Relaxed structures: P63/mmc MoSe2(0001) on P63mc GaN(0001)A

4 cells of MoSe2(0001) on 4 of GaN(0001)A, with [2-1-10] along [11-20]; the film is strained by −3.9% and −3.9% in the plane and +2.4% along its normal. The learned potential PET-MAD placed the film on the substrate, for up to three pairs of terminations. DFT then relaxed up to 6 Å on each side of the interface, with the rest of the substrate held and the rest of the film rigid, and the same atoms of each slab alone.

The interface (36 Ga, 16 Mo, 36 N and 32 Se atoms), relaxed in r2SCAN+rVV10:
120
Lattice="6.3647 0 0 -3.1824 5.512 0 0 0 61.44" pbc="T T F"
N 1.593 0.886 6.907
N -0.026 3.689 6.909
N 3.21 3.69 6.907
Ga 0.217 1.96 7.515
Ga 2.969 1.961 7.513
Ga 1.592 4.343 7.514
Ga -1.589 4.594 7.452
N -0.011 1.831 9.448
N 3.195 1.831 9.447
N 1.592 4.606 9.447
N -1.59 4.594 9.471
Ga 1.593 0.893 10.082
Ga 4.774 0.918 10.08
Ga -0.022 3.688 10.081
Ga 3.207 3.688 10.082
N 1.591 0.919 12.03
N 4.774 0.919 12.03
N 0 3.675 12.03
N 3.182 3.675 12.03
Ga 0 1.837 12.669
Ga 3.182 1.837 12.669
Ga -1.591 4.593 12.669
Ga 1.591 4.593 12.669
N 0 1.837 14.622
N 3.182 1.837 14.622
N -1.591 4.593 14.622
N 1.591 4.593 14.622
Ga 1.591 0.919 15.261
Ga 4.774 0.919 15.261
Ga 0 3.675 15.261
Ga 3.182 3.675 15.261
N 1.591 0.919 17.213
N 4.774 0.919 17.213
N 0 3.675 17.213
N 3.182 3.675 17.213
Ga 0 1.837 17.852
Ga 3.182 1.837 17.852
Ga -1.591 4.593 17.852
Ga 1.591 4.593 17.852
N 0 1.837 19.805
N 3.182 1.837 19.805
N -1.591 4.593 19.805
N 1.591 4.593 19.805
Ga 1.591 0.919 20.444
Ga 4.774 0.919 20.444
Ga 0 3.675 20.444
Ga 3.182 3.675 20.444
N 1.591 0.919 22.396
N 4.774 0.919 22.396
N 0 3.675 22.396
N 3.182 3.675 22.396
Ga 0 1.837 23.035
Ga 3.182 1.837 23.035
Ga -1.591 4.593 23.035
Ga 1.591 4.593 23.035
N 3.181 1.838 24.952
N -0.001 1.855 25.006
N -1.578 4.585 25.006
N 1.575 4.585 25.006
Ga 1.603 0.926 25.588
Ga 4.759 0.926 25.587
Ga 3.181 3.66 25.588
Ga -0.001 3.675 25.704
N 1.624 0.939 27.514
N 4.736 0.94 27.512
N 3.18 3.635 27.514
N -0.002 3.675 27.82
Ga -0.003 1.718 28.229
Ga 3.18 1.837 28.246
Ga -1.697 4.653 28.231
Ga 1.692 4.654 28.228
N 6.36 0.002 29.458
Se 3.176 0.042 30.954
Se 1.614 2.743 30.969
Se 4.736 2.742 30.955
Se 6.361 0.002 31.247
Mo 3.182 1.838 32.729
Mo -0.014 1.924 32.762
Mo -1.519 4.553 32.762
Mo 1.509 4.562 32.762
Se 6.36 0.003 34.396
Se 3.175 0.027 34.487
Se 1.604 2.749 34.477
Se 4.747 2.749 34.487
Se 1.583 0.927 37.854
Se 4.765 0.927 37.854
Se -0.009 3.683 37.854
Se 3.174 3.683 37.854
Mo -0.009 1.846 39.555
Mo 3.174 1.846 39.555
Mo -1.6 4.602 39.555
Mo 1.583 4.602 39.555
Se 1.583 0.927 41.257
Se 4.765 0.927 41.257
Se -0.008 3.683 41.257
Se 3.174 3.683 41.257
Se -0.007 1.841 44.57
Se 3.176 1.841 44.57
Se -1.598 4.598 44.57
Se 1.584 4.598 44.57
Mo 1.584 0.923 46.272
Mo 4.766 0.923 46.272
Mo -0.007 3.679 46.272
Mo 3.175 3.679 46.272
Se -0.006 1.842 47.973
Se 3.176 1.842 47.973
Se -1.598 4.598 47.973
Se 1.585 4.598 47.973
Se 1.586 0.921 51.282
Se 4.768 0.921 51.282
Se -0.005 3.677 51.282
Se 3.177 3.677 51.282
Mo -0.005 1.84 52.975
Mo 3.177 1.84 52.975
Mo -1.596 4.596 52.975
Mo 1.586 4.596 52.975
Se 1.588 0.921 54.676
Se 4.771 0.921 54.676
Se -0.003 3.678 54.676
Se 3.179 3.678 54.676

The strained slab of P63/mmc MoSe2(0001) alone (16 Mo and 32 Se atoms), relaxed in r2SCAN+rVV10:
48
Lattice="6.3647 0 0 -3.1824 5.512 0 0 0 38.4" pbc="T T F"
Se -0.002 0.014 7.414
Se 3.181 0.014 7.414
Se -1.593 2.77 7.414
Se 1.59 2.77 7.413
Mo -0.001 1.852 9.114
Mo 3.181 1.852 9.114
Mo -1.592 4.608 9.114
Mo 1.59 4.608 9.114
Se -0.002 0.015 10.813
Se 3.181 0.015 10.813
Se -1.592 2.771 10.813
Se 1.59 2.771 10.814
Se 1.587 0.933 14.097
Se 4.77 0.933 14.097
Se -0.004 3.689 14.097
Se 3.179 3.689 14.097
Mo -0.004 1.852 15.799
Mo 3.179 1.852 15.799
Mo -1.595 4.608 15.799
Mo 1.587 4.608 15.799
Se 1.588 0.933 17.5
Se 4.77 0.933 17.5
Se -0.003 3.689 17.5
Se 3.179 3.689 17.5
Se -0.002 1.847 20.814
Se 3.18 1.847 20.814
Se -1.593 4.603 20.814
Se 1.589 4.603 20.814
Mo 1.589 0.929 22.515
Mo 4.771 0.929 22.515
Mo -0.002 3.685 22.515
Mo 3.18 3.685 22.515
Se -0.001 1.848 24.216
Se 3.181 1.848 24.216
Se -1.593 4.604 24.216
Se 1.59 4.604 24.216
Se 1.591 0.927 27.526
Se 4.773 0.927 27.526
Se 0 3.683 27.526
Se 3.182 3.683 27.526
Mo 0 1.846 29.219
Mo 3.182 1.846 29.219
Mo -1.591 4.602 29.219
Mo 1.591 4.602 29.219
Se 1.593 0.927 30.92
Se 4.775 0.927 30.92
Se 0.002 3.683 30.92
Se 3.184 3.683 30.92

The interface (36 Ga, 16 Mo, 36 N and 32 Se atoms), relaxed in r2SCAN+rVV10:
120
Lattice="6.3647 0 0 -3.1824 5.512 0 0 0 64" pbc="T T F"
Ga 3.207 3.675 7.358
N 3.183 3.672 9.29
N 1.587 0.918 9.437
N 4.774 0.918 9.436
N -0.002 3.671 9.438
Ga -0.001 1.836 9.831
Ga 3.182 1.805 9.882
Ga -1.565 4.608 9.883
Ga 1.565 4.607 9.88
N 0.001 1.837 11.895
N 3.183 1.847 11.891
N -1.599 4.588 11.891
N 1.6 4.588 11.89
Ga 1.589 0.92 12.463
Ga 4.778 0.92 12.463
Ga 0.001 3.671 12.463
Ga 3.183 3.675 12.487
N 1.591 0.919 14.447
N 4.774 0.919 14.447
N 0 3.675 14.447
N 3.182 3.675 14.447
Ga 0 1.837 15.086
Ga 3.182 1.837 15.086
Ga -1.591 4.593 15.086
Ga 1.591 4.593 15.086
N 0 1.837 17.038
N 3.182 1.837 17.038
N -1.591 4.593 17.038
N 1.591 4.593 17.038
Ga 1.591 0.919 17.677
Ga 4.774 0.919 17.677
Ga 0 3.675 17.677
Ga 3.182 3.675 17.677
N 1.591 0.919 19.629
N 4.774 0.919 19.629
N 0 3.675 19.629
N 3.182 3.675 19.629
Ga 0 1.837 20.268
Ga 3.182 1.837 20.268
Ga -1.591 4.593 20.268
Ga 1.591 4.593 20.268
N 0 1.837 22.221
N 3.182 1.837 22.221
N -1.591 4.593 22.221
N 1.591 4.593 22.221
Ga 1.591 0.919 22.86
Ga 4.774 0.919 22.86
Ga 0 3.675 22.86
Ga 3.182 3.675 22.86
N 1.591 0.919 24.812
N 4.774 0.919 24.812
N 0 3.675 24.812
N 3.182 3.675 24.812
Ga 0 1.837 25.451
Ga 3.182 1.837 25.451
Ga -1.591 4.593 25.451
Ga 1.591 4.593 25.451
N -0.005 1.84 27.411
N 3.185 1.84 27.411
N -1.593 4.589 27.411
N 1.59 4.594 27.384
Ga 1.59 0.919 27.965
Ga 4.772 0.884 28.073
Ga 0.029 3.693 28.073
Ga 3.15 3.693 28.074
N 1.59 0.919 30.004
N 4.772 0.918 30.01
N -0.001 3.676 30.01
N 3.177 3.678 30.01
Ga -0.036 1.858 30.346
Ga 3.217 1.861 30.344
Ga -1.595 4.551 30.344
Se -0.005 1.843 33.135
Se 3.169 1.843 33.135
Se -1.6 4.606 33.135
Se 1.582 4.601 33.074
Mo 1.582 2.781 34.816
Mo 4.765 2.764 34.816
Mo 0.006 5.511 34.817
Mo 3.159 5.511 34.817
Se -0.009 1.845 36.52
Se 3.172 1.845 36.52
Se -1.6 4.602 36.52
Se 1.582 4.601 36.535
Se 3.173 0.007 39.773
Se 6.355 0.007 39.773
Se 1.582 2.763 39.773
Se 4.764 2.763 39.773
Mo -0.009 1.845 41.475
Mo 3.173 1.845 41.475
Mo -1.6 4.601 41.475
Mo 1.582 4.601 41.475
Se 3.173 0.008 43.177
Se 6.356 0.008 43.177
Se 1.582 2.764 43.177
Se 4.764 2.764 43.177
Se -0.005 1.844 46.49
Se 3.178 1.844 46.49
Se -1.596 4.6 46.49
Se 1.586 4.6 46.49
Mo 3.177 0.007 48.191
Mo 6.36 0.007 48.191
Mo 1.586 2.763 48.191
Mo 4.768 2.763 48.191
Se -0.005 1.845 49.893
Se 3.178 1.845 49.893
Se -1.596 4.601 49.893
Se 1.586 4.601 49.893
Se -0.002 0.007 53.202
Se 3.18 0.007 53.202
Se -1.593 2.763 53.202
Se 1.589 2.763 53.202
Mo -0.002 1.845 54.895
Mo 3.18 1.845 54.895
Mo -1.594 4.601 54.895
Mo 1.589 4.601 54.895
Se -0.002 0.009 56.596
Se 3.181 0.009 56.596
Se -1.593 2.765 56.596
Se 1.59 2.765 56.596
